Relaxed crystal structures

OsZnGaGe (P42nm), relaxed in r2SCAN:
{"group": "P4_2nm", "cell": {"a": 6.62, "c": 6.397}, "sites": [["Os", "4c", 0.3439, 0.3439, 0], ["Zn", "4b", 0, 0.5, 0.0086], ["Ga", "4c", 0.1572, 0.1572, 0.2654], ["Ge", "4c", 0.1609, 0.1609, 0.7254]]}

OsIr2ZnGa2Ge2 (P-4n2), relaxed in r2SCAN:
{"group": "P-4n2", "cell": {"a": 5.82, "c": 14.169}, "sites": [["Ir", "2a", 0, 0, 0], ["Ir", "2c", 0, 0.5, 0.25], ["Ir", "4e", 0, 0, 0.3298], ["Os", "4h", 0, 0.5, 0.5753], ["Zn", "4f", 0.3417, 0.1583, 0.25], ["Ge", "8i", 0.1524, 0.2763, 0.4409], ["Ga", "8i", 0.3363, 0.3208, 0.6596]]}

OsIr2ZnGa2Ge2 (Pnn2), relaxed in r2SCAN:
{"group": "Pnn2", "cell": {"a": 5.813, "b": 5.824, "c": 14.199}, "sites": [["Os", "2a", 0, 0, 0], ["Os", "2a", 0, 0, 0.3485], ["Ir", "2a", 0, 0, 0.6577], ["Ir", "2b", 0, 0.5, 0.0892], ["Ir", "2b", 0, 0.5, 0.4209], ["Ir", "2b", 0, 0.5, 0.755], ["Zn", "4c", 0.149, 0.1783, 0.1843], ["Ga", "4c", 0.1785, 0.3419, 0.5916], ["Ga", "4c", 0.2046, 0.6528, 0.2707], ["Ge", "4c", 0.1527, 0.7425, 0.8808], ["Ge", "4c", 0.1949, 0.8425, 0.4936]]}

RuIr2ZnGa2Ge2 (Pnn2), relaxed in r2SCAN:
{"group": "Pnn2", "cell": {"a": 5.842, "b": 5.781, "c": 14.208}, "sites": [["Ru", "2a", 0, 0, 0], ["Ru", "2a", 0, 0, 0.3503], ["Ir", "2a", 0, 0, 0.6607], ["Ir", "2b", 0, 0.5, 0.0704], ["Ir", "2b", 0, 0.5, 0.4216], ["Ir", "2b", 0, 0.5, 0.7589], ["Zn", "4c", 0.1452, 0.2337, 0.2035], ["Ga", "4c", 0.2207, 0.3518, 0.6132], ["Ga", "4c", 0.2592, 0.6494, 0.2978], ["Ge", "4c", 0.1573, 0.6957, 0.9049], ["Ge", "4c", 0.161, 0.8221, 0.5072]]}

RuIr2ZnGa2Ge2 (Pnn2), relaxed in PBEsol:
{"group": "Pnn2", "cell": {"a": 5.809, "b": 5.76, "c": 14.17}, "sites": [["Ru", "2a", 0, 0, 0], ["Ru", "2a", 0, 0, 0.3508], ["Ir", "2a", 0, 0, 0.6619], ["Ir", "2b", 0, 0.5, 0.0722], ["Ir", "2b", 0, 0.5, 0.4235], ["Ir", "2b", 0, 0.5, 0.7591], ["Zn", "4c", 0.1433, 0.2339, 0.2048], ["Ga", "4c", 0.219, 0.3539, 0.6131], ["Ga", "4c", 0.2596, 0.6475, 0.299], ["Ge", "4c", 0.1563, 0.6954, 0.9053], ["Ge", "4c", 0.1612, 0.8228, 0.5081]]}

Ir4ZnGa2Ge3 (P21212), relaxed in r2SCAN:
{"group": "P2_12_12", "cell": {"a": 5.738, "b": 11.471, "c": 9.351}, "sites": [["Ir", "4c", 0.9835, 0.2481, 0.95], ["Ir", "4c", 0.5129, 0.7492, 0.5694], ["Ir", "2a", 0, 0, 0.3273], ["Ir", "2a", 0, 0, 0.8058], ["Ir", "2b", 0, 0.5, 0.8171], ["Ir", "2b", 0, 0.5, 0.2831], ["Ge", "4c", 0.2006, 0.4251, 0.0361], ["Zn", "4c", 0.3419, 0.3243, 0.3145], ["Ge", "4c", 0.1448, 0.375, 0.6229], ["Ga", "4c", 0.6948, 0.4253, 0.4488], ["Ga", "4c", 0.8157, 0.3231, 0.1885], ["Ge", "4c", 0.6527, 0.3515, 0.8307]]}

RuOsIr4Zn2Ga4Ge4 (Pnn2), relaxed in r2SCAN:
{"group": "Pnn2", "cell": {"a": 5.844, "b": 5.783, "c": 14.244}, "sites": [["Os", "2a", 0, 0, 0], ["Ru", "2a", 0, 0, 0.3502], ["Ir", "2a", 0, 0, 0.6596], ["Ir", "2b", 0, 0.5, 0.0705], ["Ir", "2b", 0, 0.5, 0.4204], ["Ir", "2b", 0, 0.5, 0.7584], ["Zn", "4c", 0.1459, 0.235, 0.2035], ["Ga", "4c", 0.2201, 0.3522, 0.6136], ["Ga", "4c", 0.2577, 0.6499, 0.2964], ["Ge", "4c", 0.1566, 0.6963, 0.9033], ["Ge", "4c", 0.1619, 0.8217, 0.5064]]}

RuRhIrZnGa2Ge2 (Pnn2), relaxed in r2SCAN:
{"group": "Pnn2", "cell": {"a": 5.829, "b": 5.76, "c": 14.237}, "sites": [["Ru", "2a", 0, 0, 0], ["Ru", "2a", 0, 0, 0.3507], ["Rh", "2a", 0, 0, 0.6611], ["Ir", "2b", 0, 0.5, 0.071], ["Ir", "2b", 0, 0.5, 0.4223], ["Rh", "2b", 0, 0.5, 0.7585], ["Zn", "4c", 0.1446, 0.2314, 0.203], ["Ga", "4c", 0.2179, 0.35, 0.6128], ["Ga", "4c", 0.2576, 0.6508, 0.2968], ["Ge", "4c", 0.1566, 0.6971, 0.9036], ["Ge", "4c", 0.1619, 0.8233, 0.5073]]}

RuIr2ZnGa2SnGe (Pnn2), relaxed in r2SCAN:
{"group": "Pnn2", "cell": {"a": 5.975, "b": 5.834, "c": 14.451}, "sites": [["Ru", "2a", 0, 0, 0], ["Ru", "2a", 0, 0, 0.3436], ["Ir", "2a", 0, 0, 0.6779], ["Ir", "2b", 0, 0.5, 0.0847], ["Ir", "2b", 0, 0.5, 0.4239], ["Ir", "2b", 0, 0.5, 0.7315], ["Zn", "4c", 0.1609, 0.1579, 0.1614], ["Ga", "4c", 0.1606, 0.3092, 0.5748], ["Ga", "4c", 0.1681, 0.6788, 0.2525], ["Sn", "4c", 0.1489, 0.784, 0.8529], ["Ge", "4c", 0.2322, 0.8402, 0.4724]]}

RuIr2ZnGa2Ge2 (Pnna), relaxed in r2SCAN:
{"group": "Pnna", "cell": {"a": 5.836, "b": 5.773, "c": 14.266}, "sites": [["Ru", "4c", 0.25, 0, 0.1104], ["Ir", "4c", 0.25, 0, 0.4583], ["Ir", "4c", 0.25, 0, 0.8009], ["Zn", "4d", 0.1013, 0.25, 0.25], ["Ga", "8e", 0.0136, 0.1499, 0.6615], ["Ge", "8e", 0.0906, 0.6835, 0.5495]]}
